Relaxed crystal structures

Li3Ti5Ir3Pt2Sn5 (I-4m2), relaxed in r2SCAN+rVV10:
{"group": "I-4m2", "cell": {"a": 4.388, "c": 31.312}, "sites": [["Ti", "2a", 0, 0, 0], ["Ti", "4e", 0, 0, 0.199], ["Ti", "4e", 0, 0, 0.3986], ["Sn", "2b", 0, 0, 0.5], ["Sn", "4e", 0, 0, 0.1014], ["Sn", "4e", 0, 0, 0.301], ["Ir", "2c", 0, 0.5, 0.25], ["Ir", "4f", 0, 0.5, 0.0504], ["Pt", "4f", 0, 0.5, 0.6502], ["Li", "2d", 0, 0.5, 0.75], ["Li", "4f", 0, 0.5, 0.5498]]}

Sn2NF (Pccm), relaxed in r2SCAN+rVV10:
{"group": "Pccm", "cell": {"a": 5.563, "b": 4.812, "c": 5.627}, "sites": [["Sn", "4q", 0.2036, 0.2443, 0], ["N", "2e", 0, 0, 0.25], ["F", "2f", 0.5, 0, 0.25]]}

Sn2PBr (R-3m), relaxed in r2SCAN+rVV10:
{"group": "R-3m", "cell": {"a": 4.106, "c": 22.142}, "sites": [["Sn", "6c", 0, 0, 0.2655], ["P", "3a", 0, 0, 0], ["Br", "3b", 0, 0, 0.5]]}
